Relaxed structures from a DFT study of an N vacancy near the interface of Si3N4 on Si(001)

They can include metastable forms and reference structures, such as a clean host or a free molecule. Learned potentials proposed many of the starting structures, and made any amorphous part.

A periodic cell (H36N143Si326, net moment 1 μB), relaxed in HSE06:
505
Lattice="11.5491 11.5491 0 -11.5491 11.5491 0 0.5542 0.4135 28.1478" pbc="T T T"
Si -4.993 8.935 0.025
Si 6.558 8.944 0.028
N -4.678 15.08 0.042
N 6.872 15.075 0.033
N -0.138 5.014 0.112
N -5.016 10.624 0.098
N 6.551 10.631 0.118
N -0.133 16.548 0.113
H 0.085 5.99 0.257
H 0.102 17.52 0.262
N -7.499 15.483 0.476
N 4.046 15.481 0.469
N -7.398 11.748 0.573
N 4.154 11.769 0.569
Si -1.857 12 0.788
Si 9.71 12.004 0.794
Si -1.622 4.545 0.983
Si -1.834 8.471 0.96
Si -1.621 16.096 0.986
Si -1.831 20.026 0.96
Si 2.491 15.003 1.145
Si 2.493 3.462 1.155
Si -9.004 11.514 1.242
Si 2.545 11.514 1.231
Si -5.899 15.345 1.223
Si 5.649 15.345 1.213
Si 2.823 7.72 1.35
Si -5.907 11.398 1.402
Si 5.641 11.408 1.407
Si 2.822 19.267 1.351
Si -6.333 7.826 1.555
Si 5.217 7.83 1.555
Si -1.581 2.361 2.219
Si -1.59 13.907 2.216
Si 2.131 5.658 2.353
Si -1.777 6.386 2.371
Si 2.131 17.202 2.35
Si -1.771 17.939 2.371
Si -5.658 5.801 2.512
Si -1.918 10.204 2.481
Si 9.636 10.207 2.483
Si -5.657 17.355 2.515
Si -9.384 9.635 2.587
Si 2.167 9.637 2.583
Si -5.558 13.453 2.575
Si 5.992 13.46 2.575
Si 2.269 13.348 2.704
Si -9.276 13.351 2.711
Si -5.826 9.672 2.931
Si 5.718 9.677 2.932
Si 0.185 6.052 3.702
Si -3.517 13.704 3.727
Si 8.035 13.706 3.726
Si 0.188 17.601 3.703
Si 0.204 2.146 3.79
Si -3.671 6.049 3.774
Si 0.1 9.882 3.767
Si 0.199 13.692 3.784
Si -3.667 17.6 3.773
Si 0.101 21.429 3.772
Si 3.972 5.77 3.892
Si 3.972 17.316 3.889
Si -3.721 9.846 3.956
Si 7.827 9.85 3.953
Si -7.399 13.474 4.061
Si 4.147 13.475 4.057
Si -7.702 9.734 4.223
Si 3.844 9.735 4.224
Si -3.62 4.076 5.118
Si 0.182 4.107 5.113
Si 0.167 7.925 5.142
Si -3.621 15.626 5.117
Si 0.18 15.654 5.11
Si 0.168 19.472 5.145
Si 0.166 0.223 5.198
Si -3.695 7.884 5.244
Si 7.855 7.887 5.243
Si -3.655 11.816 5.23
Si 0.164 11.772 5.195
Si 7.894 11.818 5.229
Si 3.952 7.699 5.319
Si -7.5 15.474 5.305
Si 4.047 15.472 5.303
Si 3.953 19.246 5.317
Si -7.542 11.668 5.5
Si 4.006 11.67 5.498
Si -1.722 4.056 6.518
Si -1.723 15.605 6.518
Si 2.064 4.032 6.565
Si -5.618 7.838 6.601
Si 2.022 7.848 6.614
Si 5.931 7.84 6.601
Si -1.739 7.858 6.555
Si -1.74 11.727 6.603
Si 9.809 11.727 6.603
Si -5.528 15.58 6.563
Si 2.061 15.579 6.563
Si 6.019 15.579 6.562
Si -1.739 19.407 6.555
Si 2.024 19.395 6.614
Si -5.536 11.733 6.69
Si 6.013 11.734 6.689
Si -9.535 11.751 6.692
Si 2.012 11.752 6.69
Si -1.739 2.149 7.919
Si -1.738 5.947 7.938
Si -1.74 13.698 7.919
Si -1.739 17.496 7.938
Si 2.039 2.154 7.988
Si -5.583 5.93 7.961
Si 2.054 5.934 7.962
Si 5.968 5.933 7.961
Si -9.483 9.766 7.977
Si -5.579 9.754 7.979
Si -1.744 9.767 7.955
Si 2.066 9.769 7.977
Si 5.971 9.756 7.978
Si 9.805 9.767 7.954
Si -5.573 13.696 7.982
Si 2.037 13.703 7.989
Si 5.976 13.696 7.983
Si 2.053 17.48 7.961
Si 0.136 2.15 9.349
Si -3.663 5.948 9.313
Si 0.16 5.933 9.339
Si 4.009 5.959 9.287
Si -3.666 9.74 9.343
Si 7.883 9.739 9.342
Si -7.532 9.773 9.308
Si 4.017 9.776 9.309
Si -7.541 13.705 9.297
Si -3.642 13.701 9.319
Si 4.007 13.705 9.297
Si 7.908 13.7 9.318
Si -3.663 17.499 9.315
Si 0.159 17.481 9.339
Si 4.007 17.505 9.288
Si 0.165 9.747 9.355
Si 0.134 13.7 9.351
Si 0.165 21.292 9.354
Si -7.535 11.735 10.596
Si -3.662 11.734 10.605
Si 0.161 11.727 10.63
Si 4.014 11.737 10.599
Si 7.889 11.734 10.604
Si 11.713 11.724 10.626
Si -3.671 4.067 10.716
Si 0.164 4.061 10.742
Si 3.999 4.073 10.683
Si -3.681 7.819 10.741
Si 0.174 7.819 10.749
Si 4.015 7.848 10.702
Si 7.869 7.82 10.744
Si -3.672 15.617 10.718
Si 0.161 15.61 10.745
Si 3.997 15.62 10.685
Si 4.011 19.394 10.702
Si 0.173 19.365 10.751
Si -5.603 11.773 11.923
Si 5.949 11.774 11.924
Si -1.757 11.677 11.971
Si 9.796 11.673 11.967
Si -9.448 11.754 11.955
Si 2.099 11.759 11.959
Si -5.635 15.638 12.047
Si 5.914 15.634 12.045
Si -1.754 4.072 12.091
Si 2.108 4.08 12.094
Si -5.634 7.828 12.101
Si -1.758 7.788 12.11
Si 2.117 7.832 12.121
Si 5.918 7.832 12.105
Si -1.757 15.623 12.095
Si 2.106 15.63 12.097
Si -1.758 19.333 12.114
Si 2.114 19.378 12.124
Si -5.573 9.87 13.277
Si 2.074 9.86 13.327
Si 5.982 9.874 13.282
Si -1.754 13.613 13.275
Si 9.804 13.608 13.267
Si -5.67 13.678 13.313
Si 5.883 13.676 13.317
Si 2.072 21.406 13.329
Si 2.142 2.103 13.35
Si -1.76 9.764 13.358
Si 9.796 9.761 13.357
Si 2.138 13.657 13.357
Si -1.751 5.92 13.592
Si 2.138 5.931 13.598
Si 5.883 5.916 13.567
Si -1.755 17.467 13.602
Si 2.132 17.478 13.605
Si 5.879 17.461 13.562
Si -3.707 13.572 14.54
Si 7.855 13.566 14.535
Si 0.176 2.027 14.591
Si -7.505 10.018 14.568
Si 4.047 10.026 14.568
Si 0.168 13.586 14.598
Si -3.692 9.743 14.684
Si 7.869 9.743 14.687
Si 0.158 9.787 14.707
Si 0.159 21.333 14.716
Si -7.529 13.742 14.786
Si 4.022 13.748 14.789
Si -3.739 5.844 14.921
Si -3.741 17.392 14.938
Si 0.21 5.929 14.981
Si 0.204 17.476 14.993
Si 4.022 5.924 15.111
Si 4.02 17.471 15.112
Si -3.716 11.724 15.936
Si 7.861 11.722 15.94
Si -7.434 8.216 15.969
Si 4.124 8.222 15.964
Si 0.089 11.734 16.014
Si 11.647 11.732 16.021
Si 0.163 3.795 16.092
Si -3.776 7.866 16.146
Si -7.532 11.827 16.118
Si 4.015 11.835 16.122
Si -3.716 15.282 16.102
Si 0.142 15.347 16.113
Si 7.859 15.287 16.08
Si 7.787 7.873 16.159
Si 0.295 7.987 16.234
Si 0.291 19.535 16.248
Si -7.564 15.354 16.568
Si 3.984 15.357 16.575
H -1.93 9.811 17.109
H 9.634 9.824 17.134
Si -1.754 3.152 17.281
Si -1.799 8.322 17.291
Si -1.868 12.229 17.276
Si 9.701 12.235 17.299
Si -1.785 14.695 17.3
Si -1.792 19.884 17.322
Si 2.364 8.697 17.382
Si -5.535 11.694 17.408
Si 6.029 11.699 17.388
Si -9.546 11.798 17.388
Si 1.989 11.806 17.387
Si 2.359 20.233 17.395
Si -5.647 8.518 17.459
Si 5.91 8.525 17.459
Si 6.162 14.76 17.646
Si 1.808 3.326 17.722
Si -5.418 14.735 17.674
Si 1.791 14.872 17.737
N -5.475 10.116 18.174
N 6.079 10.127 18.172
N -9.414 10.259 18.249
N 2.122 10.265 18.239
N 1.645 1.655 18.466
N 2.777 7.454 18.538
N -5.311 13.082 18.491
N 6.279 13.098 18.456
N 1.615 13.202 18.473
N 2.769 18.99 18.552
N -5.905 7.359 18.728
N 5.652 7.36 18.722
H 6.371 6.649 18.793
H -5.181 6.65 18.791
N -1.745 3.99 18.871
N 1.318 4.549 18.922
H 0.041 7.252 18.865
H -4.74 10.081 18.888
H 6.814 10.092 18.886
N -1.798 15.508 18.904
N 6.645 15.876 18.944
N 1.308 16.08 18.95
H 0.042 18.791 18.911
N -4.973 15.836 18.983
N 3.984 5.1 19.427
Si 4.178 6.831 19.398
N -0.393 9.896 19.41
Si -1.607 11.149 19.383
Si 9.986 11.165 19.422
N 4.002 16.635 19.429
Si 4.172 18.368 19.405
Si 1.358 7.387 19.519
N -0.359 21.45 19.462
Si -1.691 8.71 19.597
Si 1.366 18.915 19.557
Si -1.679 20.276 19.635
Si -3.324 4.063 19.668
Si -0.22 4.245 19.747
Si -3.39 15.585 19.705
Si 1.263 10.177 19.77
Si -0.251 15.786 19.762
Si 1.311 21.727 19.798
Si 0.779 12.923 20.041
Si 0.854 1.382 20.05
N -2.765 10.061 20.108
N 8.809 10.09 20.142
Si 2.436 4.948 20.245
N -0.875 12.409 20.22
Si 6.419 13.242 20.215
Si -6.279 15.776 20.222
Si 5.36 15.84 20.183
N 10.756 12.403 20.259
Si -5.244 13.21 20.275
Si 2.451 16.456 20.267
H -1.493 13.183 20.43
N 1.659 8.772 20.538
H 10.147 13.172 20.514
N 0.546 2.94 20.647
N 7.828 14.172 20.614
N 1.684 20.308 20.563
N -6.63 14.166 20.713
N -3.85 14.177 20.683
N 5.101 14.246 20.696
N 0.482 14.472 20.658
N 1.718 6.382 20.798
N -9.81 11.585 20.804
N 1.607 11.554 20.793
N 1.743 17.902 20.827
H -7.487 9.951 20.867
H 4.009 10.245 20.886
N -2.203 7.754 20.972
H -5.347 8.617 21.009
H 6.156 8.672 21.041
N -2.238 19.311 20.989
N -3.142 5.047 21.081
N -3.189 16.593 21.104
N 4.16 7.195 21.169
N 4.168 18.691 21.18
N -0.585 5.057 21.263
N -0.621 16.609 21.267
Si 2.582 7.748 21.517
N -5.641 12.049 21.504
N 6.004 12.119 21.506
Si 2.612 19.282 21.542
Si -3.149 9.199 21.582
Si 8.377 9.225 21.602
H -5.004 17.207 21.564
H 6.518 17.319 21.598
Si -1.935 6.146 21.678
N -4.864 9.169 21.713
N 6.65 9.243 21.723
N -5.81 16.602 21.664
N 5.782 16.629 21.66
Si -1.969 17.692 21.685
N 3.063 4.502 21.814
N 3.079 15.922 21.807
N -7.507 10.135 21.869
N 4.002 10.41 21.892
Si -0.27 3.486 22.034
Si -0.326 15.03 22.045
Si -3.299 15.137 22.024
Si 8.328 15.133 21.984
Si 4.297 5.755 22.212
Si -8.693 11.386 22.193
Si 2.658 11.482 22.222
Si -6.952 13.185 22.165
Si 4.89 13.342 22.156
Si 4.286 17.23 22.206
Si -5.819 10.494 22.266
Si 5.718 10.583 22.289
N -1.734 2.76 22.357
N 3.176 13.128 22.364
N -1.799 14.328 22.376
H 0.052 8.749 22.477
H 0.061 20.289 22.49
Si 2.559 3.235 22.831
H -0.541 11.589 22.801
H 11.051 11.573 22.795
Si 2.496 14.654 22.83
N -0.231 7.963 23.047
N 2.42 8.084 23.109
N -0.23 19.5 23.053
N 2.425 19.606 23.131
N 0.87 3.057 23.199
N -2.56 9.536 23.217
N 8.991 9.54 23.233
N 0.809 14.592 23.211
N -2.254 6.418 23.41
N -2.264 17.963 23.42
N -3.576 15.35 23.734
N 8.034 15.347 23.694
Si -1.721 8.082 23.823
N 2.084 10.846 23.79
N -9.365 10.854 23.787
N -0.675 11.543 23.809
N 10.931 11.515 23.805
N -6.259 13.474 23.804
N 5.452 13.572 23.813
Si -1.72 19.627 23.827
N 4.233 5.966 23.927
Si 1.115 7.439 23.933
N -3.359 12.487 23.852
N 8.253 12.489 23.867
Si -2.462 13.951 23.907
Si 9.144 13.955 23.889
N 4.229 17.472 23.913
Si 1.114 18.967 23.942
N -5.483 10.759 23.98
N 6.074 10.819 24
N 1.372 5.803 24.124
N 1.366 17.327 24.116
Si -2.337 11.078 24.167
Si 9.262 11.076 24.184
H 4.426 7.929 24.258
Si 2.669 9.264 24.305
H 4.436 19.433 24.272
Si 2.694 20.784 24.32
N 3.073 3.554 24.411
Si -5.015 12.39 24.405
Si 6.609 12.426 24.441
N 3.079 15.061 24.37
Si -3.138 5.316 24.473
Si -3.153 16.871 24.489
H 0.622 5.294 24.582
H 0.611 16.815 24.559
N -7.24 8.784 24.724
N 4.301 8.84 24.688
Si 2.838 16.735 24.749
Si 0.853 23.094 24.75
Si 0.487 2.758 24.829
Si 2.844 5.235 24.775
Si 0.787 11.545 24.764
Si 0.432 14.291 24.837
N -4.497 6.269 24.891
N -4.499 17.842 24.897
N -1.223 2.525 25.043
Si 5.504 5.631 25.025
Si 5.501 17.165 25.018
N -1.277 14.068 25.063
Si -7.1 14.327 25.081
Si 4.465 14.324 25.061
N 1.409 8.453 25.316
Si -5.982 9.742 25.288
Si 5.57 9.771 25.283
N 1.411 19.993 25.319
N 1.329 1.489 25.523
N -1.448 8.397 25.547
N 1.291 13.032 25.529
N -1.441 19.952 25.549
N -2.754 10.825 25.841
N -6.308 15.675 25.785
N 5.232 15.666 25.788
N 0.425 4.086 25.907
N 8.825 10.834 25.858
N 0.397 15.621 25.911
N -2.415 4.875 26.006
N -2.426 16.439 26.02
N 0.33 10.722 26.138
N 0.378 22.274 26.127
Si -1.217 3.718 26.241
Si 0.112 9.046 26.25
N -4.993 12.536 26.156
N 6.584 12.548 26.184
Si 0.12 20.603 26.246
N -4.564 8.819 26.284
N 6.991 8.834 26.281
Si -2.729 9.218 26.348
N -7.624 13.287 26.349
N 3.926 13.256 26.304
Si -1.245 15.266 26.255
Si -4.771 7.051 26.443
Si 6.779 7.068 26.45
Si 8.828 9.223 26.354
N 2.829 5.347 26.514
N -6.806 10.567 26.503
N 4.769 10.566 26.529
N 2.82 16.869 26.49
N 5.207 6.502 26.575
N 5.204 18.04 26.566
Si 2.31 13.254 26.935
H -7.518 10.023 26.969
H 4.041 10.03 26.977
Si -3.567 11.926 27.009
Si 8.005 11.931 27.032
Si -6.516 12.164 26.997
Si 5.046 12.171 26.998
Si -9.238 13.268 26.957
Si 4.458 5.048 27.079
Si 4.446 16.59 27.07
Si 1.432 4.573 27.176
Si 1.424 16.105 27.164
H -1.277 3.233 27.621
H -1.308 14.784 27.636
Si -2.953 5.07 27.675
N -3.745 6.572 27.688
Si -2.958 16.632 27.688
N -3.752 18.132 27.701
Si 0.439 11.078 27.817
Si 0.447 22.634 27.809
N -2.537 12.857 27.891
N 9.029 12.873 27.905
N 2.074 14.716 27.938
N 2.067 3.183 27.954
N 0.048 9.256 28.016
N -9.522 11.889 28.008
N 2.029 11.877 27.994
N 0.043 20.82 28.009
H -3.153 7.306 28.062
H 2.996 8.316 28.069
N -2.709 8.996 28.057
N 8.842 8.997 28.061
H -3.789 14.526 28.127
H 7.763 14.521 28.127
H -3.155 18.864 28.073
H 2.995 19.866 28.07
